Relaxed surfaces of Ta3Si (P42/n)

Miller indices refer to the conventional cell with roughly a = 10.2 Å, c = 5.2 Å. A slab's termination, or an adsorbate's site, needn't be the most stable one. Unless it was free, the lattice is the bulk crystal's, which may come from another functional.

A (101) slab (24 Si and 72 Ta atoms), relaxed in r2SCAN:
96
Lattice="10.1682 0 0 0 11.4178 0 0 0 28.2697" pbc="T T F"
Si 2.139 0.803 7.414
Ta 6.811 9.01 7.765
Ta 7.401 6.067 7.896
Ta 1.651 3.29 8.104
Si 9.751 4.998 8.137
Ta 4.459 1.948 8.241
Ta 9.452 7.773 8.194
Ta 4.017 10.558 8.291
Si 5.534 4.357 8.495
Ta 1.084 10.112 8.548
Ta 9.74 1.073 8.562
Ta 4.878 6.964 8.672
Ta 6.709 0.441 8.946
Ta 7.902 3.247 8.96
Ta 1.577 6.216 9.297
Si 2.879 8.516 9.381
Si 7.392 7.683 9.795
Ta 8.475 10.061 9.879
Ta 2.37 1.451 10.014
Ta 3.417 4.423 10.111
Ta 5.432 9.221 10.311
Ta 0.343 3.526 10.432
Si 4.639 0.319 10.452
Ta 9.121 5.984 10.622
Ta 5.72 2.6 10.743
Si 0.444 11.262 10.713
Ta 6.137 5.668 10.795
Ta 0.624 8.357 10.889
Ta 8.632 1.43 11.31
Ta 2.729 10.254 11.421
Si 7.912 3.896 11.485
Ta 3.557 7.278 11.567
Si 2.237 3.197 12.141
Ta 6.614 11.269 12.108
Ta 7.435 8.28 12.288
Ta 1.535 5.686 12.361
Ta 4.021 1.411 12.81
Ta 9.535 10.148 12.758
Ta 4.437 4.496 12.853
Ta 1.058 1.071 12.986
Si 9.709 7.308 12.965
Ta 9.793 3.534 13.206
Si 5.543 6.772 13.241
Ta 4.721 9.304 13.324
Ta 6.735 2.707 13.529
Ta 7.822 5.615 13.576
Ta 1.666 8.542 13.795
Si 2.84 10.889 14.034
Si 7.328 9.979 14.236
Ta 8.502 0.908 14.475
Ta 2.346 3.835 14.693
Ta 3.433 6.742 14.741
Ta 5.447 0.146 14.945
Si 4.625 2.678 15.029
Ta 0.375 5.916 15.064
Si 0.459 2.142 15.304
Ta 9.11 8.379 15.284
Ta 5.731 4.954 15.416
Ta 6.147 8.039 15.46
Ta 0.633 10.72 15.511
Ta 8.633 3.763 15.909
Ta 2.733 1.17 15.982
Si 7.931 6.253 16.129
Ta 3.554 9.599 16.161
Ta 6.611 2.172 16.703
Si 2.257 5.554 16.785
Ta 7.439 10.614 16.849
Ta 1.536 8.02 16.96
Ta 9.544 1.093 17.381
Ta 4.031 3.782 17.475
Ta 4.448 6.85 17.526
Ta 1.047 3.466 17.648
Si 9.724 9.605 17.557
Ta 9.825 5.923 17.837
Si 5.529 9.131 17.818
Ta 4.736 0.229 17.959
Ta 6.751 5.026 18.158
Ta 7.798 7.999 18.256
Ta 1.693 10.807 18.391
Si 2.776 1.766 18.474
Si 7.289 0.933 18.889
Ta 8.591 3.234 18.973
Ta 2.266 6.202 19.31
Ta 3.459 9.009 19.323
Ta 5.29 2.486 19.598
Ta 0.428 8.377 19.708
Ta 9.084 10.756 19.722
Si 4.635 5.093 19.775
Ta 5.709 7.502 20.028
Ta 6.152 10.309 19.978
Ta 0.716 1.677 20.076
Si 0.417 4.452 20.133
Ta 8.517 6.16 20.166
Ta 2.767 3.383 20.373
Ta 3.358 0.44 20.505
Si 8.03 8.647 20.855

A (301) slab (32 Si and 96 Ta atoms), relaxed in r2SCAN:
128
Lattice="10.1682 0 0 0 18.6053 0 0 0 26.9765" pbc="T T F"
Si 5.438 14.471 7.552
Si 2.253 10.849 8.296
Ta 4.514 12.199 8.373
Ta 7.747 13.51 8.425
Ta 9.554 2.93 8.467
Si 0.405 7.054 8.629
Ta 7.378 0.786 8.732
Ta 8.721 8.939 8.674
Ta 9.034 16.837 8.667
Si 2.906 4.203 8.815
Ta 3.677 18.32 8.755
Ta 8.269 5.788 8.877
Ta 3.352 15.289 8.87
Ta 6.15 16.57 8.886
Ta 9.718 11.496 9.027
Ta 4.648 2.253 9.202
Si 7.121 3.372 9.156
Si 9.825 0.543 9.494
Ta 5.274 5.14 9.545
Ta 0.218 14.477 9.519
Ta 4.064 9.487 9.687
Ta 6.796 10.989 9.666
Ta 2.732 6.738 9.797
Ta 1.752 2 9.88
Ta 6.614 7.854 9.925
Ta 1.105 9.297 9.996
Ta 2.431 12.678 10.142
Ta 1.545 17.414 10.12
Ta 0.695 4.748 10.2
Ta 5.748 13.87 10.26
Si 7.92 15.314 10.272
Si 5.57 0.12 10.404
Ta 9.528 7.187 11.032
Si 4.64 11.693 10.974
Ta 9.071 2.563 11.073
Si 2.135 15.13 11.139
Ta 4.415 16.566 11.144
Ta 7.929 17.936 11.082
Ta 8.617 13.061 11.269
Ta 3.539 4.047 11.409
Ta 7.458 5.175 11.389
Ta 8.475 9.899 11.464
Si 0.47 11.379 11.508
Ta 3.406 0.844 11.636
Ta 6.171 2.377 11.559
Si 2.876 8.516 11.765
Ta 4.707 6.718 11.903
Ta 9.79 15.902 11.912
Ta 0.366 0.322 12.231
Ta 5.46 9.474 12.186
Si 7.302 7.681 12.387
Si 9.737 4.834 12.537
Ta 3.998 13.863 12.514
Ta 1.693 6.318 12.647
Ta 2.759 10.976 12.638
Ta 6.751 15.368 12.597
Ta 6.557 12.133 12.734
Ta 1.511 3.079 12.851
Ta 1.039 13.625 12.892
Si 7.985 1.108 12.991
Si 5.548 4.489 13.094
Ta 0.647 9.047 13.129
Ta 2.313 16.916 13.068
Ta 5.74 18.22 13.07
Ta 9.521 11.492 13.847
Ta 4.429 2.32 13.906
Ta 7.856 3.623 13.909
Si 4.62 16.05 13.883
Si 2.183 0.826 13.986
Ta 9.129 6.914 14.085
Ta 8.657 17.46 14.125
Ta 3.611 8.406 14.243
Ta 7.409 9.563 14.339
Ta 8.475 14.221 14.329
Ta 3.418 5.171 14.379
Si 0.431 15.705 14.439
Ta 6.17 6.676 14.463
Si 2.866 12.859 14.589
Ta 9.802 1.612 14.746
Ta 4.708 11.065 14.791
Ta 0.378 4.638 15.065
Ta 5.461 13.821 15.074
Si 7.292 12.023 15.211
Ta 6.762 1.09 15.341
Ta 3.997 18.162 15.417
Si 9.699 9.16 15.468
Ta 1.693 10.64 15.513
Ta 2.71 15.365 15.588
Ta 6.629 16.492 15.567
Ta 1.551 7.478 15.707
Ta 5.753 3.973 15.832
Si 8.033 5.409 15.837
Ta 2.239 2.604 15.895
Ta 0.64 13.352 15.945
Ta 1.098 17.976 15.904
Si 5.528 8.847 16.002
Si 4.599 1.814 16.572
Si 2.248 5.225 16.705
Ta 4.42 6.67 16.716
Ta 7.737 7.861 16.835
Ta 9.473 15.791 16.776
Ta 8.623 3.125 16.857
Ta 9.064 11.243 16.98
Ta 3.554 12.685 17.052
Ta 8.416 18.539 17.096
Ta 7.436 13.802 17.18
Ta 3.372 9.55 17.31
Ta 6.104 11.053 17.29
Ta 4.894 15.399 17.432
Si 0.343 1.391 17.482
Ta 9.95 6.063 17.458
Si 3.047 17.168 17.82
Ta 5.52 18.287 17.774
Ta 0.45 9.043 17.949
Ta 4.018 3.969 18.09
Ta 6.816 5.251 18.106
Ta 1.899 14.752 18.1
Ta 2.79 1.148 18.245
Ta 6.491 2.22 18.221
Si 7.262 16.337 18.162
Ta 1.134 3.703 18.309
Ta 1.447 11.6 18.302
Si 9.763 13.486 18.347
Ta 0.614 17.609 18.51
Ta 2.421 7.029 18.552
Ta 5.654 8.341 18.604
Si 7.915 9.69 18.681
Si 4.73 6.068 19.425

A (111) slab (24 Si and 72 Ta atoms), relaxed in r2SCAN:
96
Lattice="11.4178 0 0 2.3625 11.1707 0 0 0 26.7319" pbc="T T F"
Ta 0.974 2.438 7.692
Ta 7.566 10.647 7.695
Si 9.894 6.326 7.849
Ta 9.443 2.69 7.906
Ta 7.793 7.797 7.907
Si 2.859 0.686 8.018
Ta 2.474 4.93 8.072
Ta 10.088 9.173 8.097
Si 2.51 9.233 8.204
Ta 4.436 2.808 8.305
Ta 12.347 7.136 8.323
Si 6.967 3.436 8.381
Ta 5.502 5.599 8.489
Ta 5.466 9.279 8.643
Ta 9.825 0.005 8.707
Ta 6.927 0.889 9.088
Ta 11.128 4.458 9.254
Ta 8.131 5.407 9.678
Ta 3.626 7.346 9.653
Si 11.126 1.898 9.815
Ta 3.525 10.897 9.906
Ta 2.226 2.712 10.058
Si 6.422 7.379 10.059
Si 3.825 4.723 10.193
Ta 10.22 7.38 10.271
Ta 4.15 0.479 10.378
Ta 8.052 9.438 10.362
Si 10.525 10.146 10.439
Ta 8.84 2.759 10.534
Ta 12.715 8.797 10.63
Ta 5.739 3.093 10.77
Ta 1.467 5.67 10.9
Ta 5.217 8.999 11.647
Ta 10.011 0.379 11.695
Ta 5.393 5.875 11.886
Ta 6.917 0.729 11.967
Ta 11.574 3.03 12.144
Si 7.546 4.489 12.092
Ta 10.027 5.221 12.246
Ta 7.867 7.284 12.289
Si 2.869 9.956 12.365
Ta 2.099 0.792 12.468
Si 11.658 7.277 12.519
Ta 3.159 3.732 12.577
Si 4.622 1.57 12.731
Ta 3.055 7.338 12.762
Ta 9.935 9.25 12.815
Ta 7.026 10.198 13.258
Ta 8.723 2.568 13.474
Ta 5.814 3.516 13.917
Si 8.763 0.025 14.001
Ta 1.276 5.428 13.97
Si 4.09 5.489 14.213
Ta 12.589 9.034 14.155
Ta 11.287 0.803 14.264
Si 1.461 2.81 14.367
Ta 7.882 5.481 14.443
Ta 5.721 7.544 14.486
Si 8.203 8.277 14.64
Ta 4.174 9.736 14.588
Ta 6.468 0.867 14.765
Ta 10.355 6.891 14.846
Ta 3.375 1.216 15.037
Ta 10.531 3.767 15.085
Ta 2.864 7.096 15.832
Ta 10.009 9.673 15.962
Ta 3.033 3.969 16.102
Ta 6.909 10.007 16.198
Si 5.224 2.62 16.293
Ta 9.236 1.117 16.354
Ta 7.696 3.328 16.37
Ta 5.528 5.386 16.461
Si 11.923 8.043 16.539
Si 9.326 5.387 16.673
Ta 13.522 10.054 16.674
Ta 0.806 1.869 16.826
Si 4.622 10.868 16.916
Ta 12.123 5.42 17.079
Ta 7.618 7.359 17.054
Ta 4.62 8.308 17.478
Ta 6.459 0.707 17.644
Ta 3.561 1.59 18.025
Ta 10.282 3.487 18.089
Ta 10.246 7.167 18.243
Ta 3.401 5.63 18.409
Si 8.781 9.33 18.351
Ta 11.312 9.958 18.427
Si 1.82 3.533 18.528
Ta 5.66 3.593 18.635
Si 10.527 0.909 18.714
Ta 1.856 7.836 18.66
Ta 7.955 4.969 18.825
Ta 6.305 10.076 18.826
Si 5.854 6.44 18.883
Ta 8.182 2.119 19.037
Ta 3.357 10.328 19.04

A (111) slab (24 Si and 72 Ta atoms), relaxed in r2SCAN:
96
Lattice="11.4178 0 0 2.3625 11.1707 0 0 0 27.2567" pbc="T T F"
Si 11.113 1.861 7.847
Ta 10.808 4.485 7.78
Ta 8.306 5.657 8.04
Si 6.425 7.459 8.065
Ta 2.142 2.799 8.179
Si 3.769 4.748 8.165
Ta 3.79 7.409 8.156
Ta 3.54 10.943 8.309
Ta 10.362 7.381 8.425
Si 10.572 10.09 8.401
Ta 8.046 9.483 8.649
Ta 3.981 0.586 8.71
Ta 8.861 2.864 8.728
Ta 12.814 8.796 8.947
Ta 5.603 3.114 9.062
Ta 1.417 5.652 9.062
Ta 10.026 0.344 9.742
Ta 5.228 9.047 9.765
Ta 6.938 0.749 9.962
Ta 5.316 5.89 10.026
Si 7.502 4.523 10.233
Ta 11.553 3.029 10.286
Ta 7.854 7.305 10.397
Ta 10.006 5.262 10.49
Si 2.885 9.998 10.65
Ta 2.107 0.817 10.675
Ta 3.184 3.683 10.656
Si 11.667 7.283 10.701
Ta 9.937 9.23 10.882
Si 4.678 1.547 10.983
Ta 3.053 7.366 10.967
Ta 7.031 10.18 11.416
Ta 8.701 2.597 11.605
Si 8.724 0.052 12.031
Ta 5.819 3.549 12.096
Ta 1.275 5.404 12.098
Ta 12.551 9.081 12.328
Ta 11.249 0.816 12.398
Si 4.068 5.483 12.373
Si 1.471 2.794 12.506
Ta 7.88 5.482 12.627
Ta 5.726 7.552 12.657
Si 8.212 8.253 12.766
Ta 4.181 9.754 12.845
Ta 6.469 0.886 12.91
Ta 10.368 6.875 13.025
Ta 3.375 1.181 13.245
Ta 10.531 3.762 13.231
Ta 2.854 7.089 14.026
Ta 10.01 9.67 14.012
Ta 3.017 3.976 14.231
Ta 6.916 9.965 14.346
Ta 9.205 1.097 14.412
Si 5.173 2.598 14.491
Ta 7.659 3.299 14.599
Ta 5.505 5.369 14.63
Si 11.914 8.057 14.751
Ta 0.835 1.77 14.929
Si 9.318 5.368 14.884
Ta 2.136 10.035 14.859
Ta 12.11 5.447 15.159
Ta 7.567 7.301 15.16
Si 4.661 10.799 15.226
Ta 4.685 8.253 15.652
Ta 6.355 0.671 15.841
Ta 10.333 3.485 16.29
Si 8.708 9.304 16.273
Ta 3.449 1.62 16.374
Si 10.501 0.853 16.607
Si 1.718 3.568 16.555
Ta 10.202 7.168 16.601
Ta 11.278 10.034 16.582
Ta 3.379 5.589 16.766
Ta 5.532 3.546 16.86
Si 5.884 6.328 17.023
Ta 1.833 7.821 16.971
Ta 8.07 4.961 17.231
Ta 6.447 10.101 17.295
Ta 8.158 1.803 17.491
Ta 3.36 10.507 17.515
Ta 11.969 5.199 18.195
Ta 7.783 7.736 18.195
Ta 0.572 2.055 18.31
Ta 4.525 7.987 18.529
Ta 9.404 10.265 18.546
Ta 5.34 1.367 18.607
Ta 3.024 3.47 18.832
Si 2.814 0.761 18.856
Ta 12.208 11.078 18.948
Ta 9.596 3.442 19.1
Si 9.616 6.103 19.092
Ta 11.244 8.052 19.077
Si 6.961 3.392 19.192
Ta 5.08 5.194 19.216
Si 2.273 8.99 19.41
Ta 2.578 6.366 19.477

A (211) slab (32 Si and 96 Ta atoms), relaxed in r2SCAN:
128
Lattice="11.4178 0 0 -4.7249 13.7464 0 0 0 29.1008" pbc="T T F"
Si 3.863 11.51 7.424
Ta -3.61 12.343 7.827
Ta 2.503 9.396 8.036
Ta 6.104 10.414 8.279
Si 10.358 2.303 8.371
Ta 1.935 6.681 8.546
Ta -0.467 11.47 8.496
Ta 5.122 13.439 8.645
Si 7.298 8.14 8.754
Si -0.589 5.948 8.853
Ta 4.622 7.841 8.885
Ta 1.129 0.995 8.952
Ta -0.053 8.484 9.042
Ta 4.377 0.618 9.141
Ta 2.17 12.694 9.056
Ta 7.93 1.625 9.157
Ta 9.01 4.189 9.724
Ta 5.671 3.173 9.79
Ta 0.662 3.794 9.778
Ta -2.605 10.178 9.788
Si 3.029 2.735 9.945
Si -2.242 12.74 9.938
Ta 6.504 5.942 9.976
Si 1.294 10.487 10.028
Ta 4.02 10.765 10.077
Ta 3.475 5.343 10.318
Ta -2.313 7.185 10.445
Ta 6.69 12.379 10.586
Si 6.232 0.767 10.887
Ta 2.506 8.361 10.877
Ta 10.421 1.673 10.972
Ta 6.341 9.322 10.996
Ta 0.662 6.408 11.248
Ta -0.081 12.454 11.258
Si 4.815 7.263 11.436
Ta 3.863 13.497 11.527
Ta 1.883 0.883 11.658
Ta -0.396 9.401 11.728
Ta 7.554 2.741 11.931
Si 8.024 5.353 11.935
Ta 4.474 2.085 12.293
Ta -1.127 4.257 12.295
Si -2.885 8.997 12.306
Ta 2.272 11.076 12.314
Ta 1.99 3.828 12.42
Si 5.051 11.329 12.352
Ta -2.545 11.54 12.405
Ta 5.482 4.779 12.494
Ta 6.733 7.297 13.148
Ta 3.189 6.37 13.186
Si 0.135 2.146 13.303
Ta -1.6 6.9 13.306
Ta 4.143 9.119 13.305
Ta 6.486 13.353 13.301
Ta 6.39 0.132 13.439
Si -1.122 13.586 13.376
Ta 1.141 8.415 13.73
Si 0.672 5.792 13.752
Ta 9.065 1.756 13.924
Ta 6.813 10.311 13.984
Si 3.855 3.883 14.238
Ta 0.093 11.444 14.222
Ta 8.04 4.77 14.445
Ta 3.998 12.47 14.474
Ta 2.301 1.796 14.626
Ta -1.742 9.496 14.656
Ta 6.206 2.822 14.879
Si 2.443 10.383 14.863
Ta -0.515 3.956 15.117
Ta -2.767 12.511 15.177
Si 5.626 8.474 15.349
Ta 5.157 5.851 15.371
Ta 4.633 0.387 15.662
Si 7.421 0.68 15.725
Ta -0.188 0.913 15.8
Ta 2.156 5.147 15.795
Ta 7.898 7.366 15.795
Si 6.163 12.12 15.797
Ta 3.11 7.897 15.915
Ta -0.434 6.969 15.953
Ta 0.816 9.487 16.607
Ta 8.844 2.726 16.696
Si 1.247 2.937 16.749
Ta 4.309 10.438 16.68
Ta 4.026 3.19 16.787
Si 9.184 5.269 16.794
Ta 7.426 10.009 16.806
Ta 1.824 12.181 16.808
Si -1.725 8.913 17.166
Ta -1.256 11.525 17.169
Ta 6.694 4.865 17.373
Ta 4.416 13.383 17.443
Ta 2.435 0.769 17.574
Si 1.483 7.003 17.665
Ta 6.379 1.812 17.843
Ta 5.637 7.858 17.853
Ta -0.042 4.944 18.105
Ta -4.122 12.593 18.129
Ta 3.793 5.905 18.224
Si 0.066 13.499 18.213
Ta -0.392 1.888 18.515
Ta 8.611 7.081 18.655
Ta 2.823 8.924 18.783
Ta 2.278 3.501 19.023
Si 5.004 3.779 19.072
Ta -0.206 8.324 19.125
Si 8.54 1.526 19.163
Si 3.27 11.531 19.156
Ta 8.904 4.088 19.313
Ta 5.637 10.472 19.322
Ta 0.627 11.093 19.311
Ta -2.711 10.077 19.377
Ta -1.631 12.641 19.944
Ta 4.128 1.572 20.045
Ta 1.921 13.648 19.96
Ta 6.351 5.782 20.059
Ta 5.169 13.271 20.148
Ta 1.676 6.425 20.216
Si 6.888 8.318 20.248
Si -0.999 6.126 20.347
Ta 1.176 0.827 20.456
Ta 6.766 2.796 20.605
Ta 4.363 7.585 20.555
Si -4.06 11.964 20.73
Ta 0.194 3.852 20.821
Ta 3.795 4.87 21.065
Ta 9.908 1.923 21.274
Si 2.436 2.756 21.676

A (121) slab (32 Si and 96 Ta atoms), relaxed in r2SCAN with the first 47 atoms held:
128
Lattice="11.4178 0 0 4.7249 13.7464 0 0 0 28.3603" pbc="T T F"
Ta 8.958 0.446 11.671
Ta 5.022 10.202 11.73
Ta 5.679 7.408 11.768
Si 6.158 0.469 11.968
Ta 2.349 0.555 12.193
Ta 11.124 2.358 12.244
Ta 10.488 7.517 12.29
Ta 7.924 9.425 12.457
Ta 12.437 5.271 12.63
Si 7.966 6.856 12.793
Ta 9.238 12.338 12.843
Ta 13.795 10.829 12.987
Ta 4.596 13.077 12.967
Si 5.059 3.878 13.08
Si 6.753 11.684 13.18
Ta 7.217 2.486 13.293
Ta 9.435 4.734 13.274
Ta 2.574 3.225 13.417
Si 3.847 8.706 13.467
Ta 10.793 10.292 13.631
Ta 3.888 6.137 13.803
Ta 12.742 8.045 13.97
Ta 12.106 13.204 14.016
Ta 4.738 1.261 14.068
Si 0.93 1.347 14.293
Ta 6.79 5.36 14.53
Ta 6.134 8.155 14.492
Ta 9.548 1.37 14.59
Si 11.135 6.175 14.68
Ta 9.239 7.912 14.845
Ta 4.936 10.763 14.837
Si 14.458 12.5 15.002
Ta 11.32 3.558 15.092
Ta 8.041 10.52 15.19
Ta 7.385 13.315 15.151
Si 8.52 3.582 15.389
Ta 4.712 3.668 15.614
Ta 2.068 5.471 15.665
Ta 12.85 10.63 15.712
Ta 10.287 12.538 15.879
Ta 3.382 8.383 16.051
Si 10.328 9.969 16.214
Ta 6.875 1.704 16.264
Ta 11.433 0.195 16.408
Ta 2.233 2.443 16.388
Si 7.422 6.991 16.501
Si 4.39 1.05 16.601
Si 12.27 8.914 7.516
Si 6.539 0.029 7.799
Ta 1.235 1.813 7.846
Ta 9.5 8.711 8.021
Ta 6.67 12.751 8.005
Ta 11.647 4.354 8.102
Ta 4.503 1.629 8.185
Si 9.738 6.147 8.154
Ta 11.266 11.149 8.282
Si 8.624 11.111 8.377
Ta 3.154 4.257 8.462
Ta 2.64 7.16 8.483
Ta 4.613 11.224 8.808
Ta 8.163 4.257 8.929
Ta 13.557 13.123 8.919
Ta 10.111 2.22 9.227
Si 5.598 3.784 9.159
Ta 5.594 6.402 9.234
Si 4.438 8.69 9.539
Ta 6.924 9.365 9.522
Ta 11.419 7.669 9.634
Ta 13.578 10.014 9.573
Si 2.693 0.739 9.692
Ta 7.092 1.647 9.797
Ta 9.621 13.111 9.842
Ta 0.192 0.157 10.053
Si 12.894 5.57 10.057
Ta 8.4 7.175 10.217
Ta 1.575 2.995 10.406
Ta 10.41 4.871 10.561
Ta 9.762 10.119 10.563
Ta 7.134 11.899 10.637
Si 14.729 11.98 10.893
Ta 4.469 2.264 11.059
Ta 3.772 5.034 11.072
Ta 11.923 11.993 11.186
Si 8.769 3.042 11.277
Ta 2.655 7.676 11.336
Ta 6.871 4.771 11.359
Si 12.105 9.373 11.611
Ta 9.559 5.577 16.644
Ta 11.795 7.891 16.684
Si 6.231 11.804 16.848
Ta 4.941 6.337 16.886
Ta 13.143 13.391 17.081
Ta 6.205 9.234 17.214
Ta 9.686 2.549 17.441
Ta 15.106 11.169 17.379
Ta 7.082 4.386 17.467
Si 3.278 4.47 17.684
Ta 11.919 4.474 17.933
Ta 8.516 11.289 17.928
Ta 9.146 8.482 18.004
Si 13.521 9.288 18.116
Ta 2.533 0.158 18.279
Si 0.655 1.867 18.361
Ta 11.562 10.987 18.395
Ta 4.994 2.727 18.626
Ta 13.661 6.661 18.57
Si 10.822 6.646 18.679
Ta 10.409 13.713 18.671
Ta 6.992 6.807 19.057
Ta 4.43 8.537 19.129
Ta 10.371 0.09 19.175
Ta 7.775 1.885 19.228
Ta 9.243 4.736 19.447
Ta 5.684 11.583 19.371
Ta 4.526 5.488 19.718
Si 12.638 13.036 19.75
Ta 2.32 3.317 19.768
Ta 14.287 11.02 19.932
Ta 11.894 8.534 19.966
Ta 7.204 9.422 20.03
Si 6.74 4.195 20.072
Si 9.741 10.059 20.117
Ta 10.855 2.807 20.334
Si 3.853 1.185 20.387
Ta 8.247 12.331 20.397
Ta 11.876 5.506 20.634
Ta 1.321 0.676 20.658
Ta 9.412 7.481 20.653

A (130) slab (32 Si and 96 Ta atoms), relaxed in r2SCAN:
128
Lattice="5.1936 0 0 0 32.1545 0 0 0 28.0586" pbc="T T F"
Ta 3.783 24.512 7.721
Ta 1.188 23.142 7.913
Ta 1.434 20.14 8.211
Ta 3.792 3.9 8.262
Si 5.122 17.971 8.408
Ta 2.688 1.384 8.505
Si 0.113 1.837 8.454
Ta 2.541 17.469 8.516
Ta 3.715 22.015 8.688
Si 2.527 10.678 8.821
Ta 4.051 12.752 8.812
Si 2.727 26.741 8.802
Ta 1.652 6.016 8.884
Ta 1.162 28.8 8.907
Ta 0.214 15.457 9.038
Ta 4.981 31.508 9.063
Si 2.822 15.028 9.194
Si 2.374 31.112 9.217
Ta 0.081 26.262 9.384
Ta 5.168 10.303 9.508
Si 5.142 7.746 9.771
Ta 1.387 3.663 9.92
Ta 3.77 19.717 9.934
Si 5.04 23.805 9.948
Ta 1.426 12.999 9.961
Ta 3.799 29.09 9.967
Ta 2.543 8.362 10.07
Ta 2.464 24.394 10.155
Ta 4.033 5.429 10.325
Ta 1.152 21.537 10.366
Ta 3.931 2.319 10.716
Ta 1.25 18.398 10.698
Ta 4.001 16.89 10.948
Ta 1.195 0.832 10.963
Ta 4.062 13.83 11.282
Ta 1.16 29.942 11.319
Ta 2.504 27.06 11.441
Ta 2.751 10.962 11.454
Ta 1.332 6.307 11.678
Ta 1.499 15.603 11.658
Ta 3.844 22.346 11.75
Si 5.096 27.625 11.686
Ta 3.695 31.68 11.686
Si 0.177 11.543 11.77
Ta 5.084 9.02 12.12
Si 2.716 4.177 12.171
Si 2.464 20.242 12.181
Ta 0.12 25.111 12.159
Si 2.442 8.678 12.65
Ta 0.107 3.859 12.684
Ta 5.093 19.925 12.701
Si 2.761 24.782 12.695
Si 5.004 1.32 13.073
Ta 3.811 6.576 13.127
Ta 1.46 13.317 13.128
Si 0.191 17.388 13.059
Ta 3.758 29.377 13.138
Ta 1.383 22.675 13.158
Ta 2.439 1.865 13.363
Ta 2.754 17.935 13.355
Ta 4.076 15.145 13.572
Ta 1.125 31.233 13.618
Ta 3.978 11.969 13.876
Ta 1.244 28.06 13.866
Ta 1.244 10.525 14.193
Ta 3.978 26.617 14.183
Ta 1.125 7.353 14.441
Ta 4.076 23.44 14.486
Ta 2.439 4.566 14.696
Ta 2.754 20.651 14.704
Ta 3.758 9.208 14.921
Ta 1.383 15.91 14.9
Ta 1.46 25.269 14.93
Ta 3.811 32.009 14.932
Si 5.004 5.11 14.986
Si 0.191 21.197 15
Ta 0.107 2.572 15.375
Si 2.761 13.803 15.364
Ta 5.093 18.661 15.358
Si 2.442 29.907 15.409
Si 2.716 2.254 15.888
Ta 0.12 13.474 15.9
Si 2.464 18.344 15.878
Ta 5.084 29.566 15.939
Ta 3.844 16.239 16.309
Si 0.177 27.042 16.288
Ta 1.332 0.124 16.381
Ta 3.695 6.905 16.373
Si 5.096 10.961 16.372
Ta 1.499 22.982 16.4
Ta 2.504 11.525 16.618
Ta 2.751 27.624 16.605
Ta 1.16 8.644 16.74
Ta 4.062 24.755 16.777
Ta 1.195 5.599 17.096
Ta 4.001 21.696 17.11
Ta 3.931 4.112 17.342
Ta 1.25 20.188 17.361
Ta 4.033 1.002 17.734
Ta 1.152 17.049 17.693
Ta 2.464 14.192 17.903
Ta 2.543 30.224 17.988
Ta 1.387 2.768 18.138
Ta 3.799 9.496 18.091
Si 5.04 14.78 18.111
Ta 3.77 18.868 18.124
Ta 1.426 25.586 18.098
Si 5.142 30.839 18.287
Ta 5.168 28.283 18.55
Ta 0.081 12.323 18.674
Si 2.374 7.474 18.842
Si 2.822 23.558 18.864
Ta 4.981 7.077 18.996
Ta 0.214 23.129 19.02
Ta 1.652 0.415 19.174
Ta 1.162 9.786 19.152
Ta 4.051 25.834 19.247
Si 2.527 27.907 19.238
Si 2.727 11.845 19.257
Ta 3.715 16.571 19.37
Ta 2.541 21.116 19.542
Si 0.113 4.594 19.605
Ta 2.688 5.047 19.554
Si 5.122 20.615 19.651
Ta 3.792 2.531 19.797
Ta 1.434 18.445 19.848
Ta 1.188 15.443 20.146
Ta 3.783 14.073 20.338

A (100) slab (16 Si and 48 Ta atoms), relaxed in r2SCAN with the first 35 atoms held:
64
Lattice="5.1936 0 0 0 10.1682 0 0 0 34.7729" pbc="T T F"
Ta 0.127 7.817 12.071
Ta 3.733 3.415 12.534
Ta 1.137 1.52 12.683
Si 5.033 5.542 13.244
Ta 2.47 6.141 13.365
Ta 2.47 9.111 13.747
Si 5.033 9.711 13.867
Ta 1.137 3.564 14.429
Ta 3.733 1.669 14.577
Ta 0.127 7.435 15.041
Ta 3.821 4.714 15.457
Si 2.757 7.315 15.64
Ta 1.224 0.64 15.728
Ta 3.969 9.528 16.468
Si 2.437 2.853 16.555
Ta 1.373 5.454 16.738
Ta 5.067 2.733 17.155
Ta 1.46 8.499 17.618
Ta 4.057 6.605 17.767
Si 0.16 0.457 18.329
Ta 2.724 1.057 18.449
Ta 2.724 4.027 18.831
Si 0.16 4.627 18.951
Ta 4.057 8.648 19.513
Ta 1.46 6.753 19.661
Ta 5.067 2.351 20.125
Ta 1.373 9.798 20.541
Si 2.437 2.231 20.724
Ta 3.969 5.724 20.812
Ta 1.224 4.444 21.552
Si 2.757 7.937 21.639
Ta 3.821 0.37 21.822
Ta 0.127 7.817 22.239
Ta 3.733 3.415 22.702
Ta 1.137 1.52 22.851
Ta 1.704 8.754 7.787
Ta 3.898 6.502 7.895
Si 0.02 0.543 7.992
Ta 2.601 1.019 8.323
Si 0.224 4.592 8.701
Ta 2.808 4.056 8.883
Ta 4.102 8.643 9.343
Ta 1.442 6.788 9.477
Ta 5.03 2.332 9.884
Ta 1.366 9.831 10.373
Si 2.403 2.201 10.564
Ta 3.966 5.722 10.659
Ta 1.221 4.421 11.397
Si 2.751 7.951 11.474
Ta 3.826 0.387 11.665
Si 5.082 5.555 23.479
Ta 2.499 6.156 23.561
Ta 2.467 9.076 23.958
Si 5.027 9.704 24
Ta 1.168 3.479 24.575
Ta 3.732 1.677 24.721
Ta 0.109 7.527 25.284
Ta 3.797 4.644 25.597
Ta 1.186 0.658 25.841
Si 2.74 7.248 26.004
Ta 3.812 9.71 26.393
Ta 1.204 5.222 26.554
Si 2.366 2.836 26.917
Ta 4.99 2.652 27.118
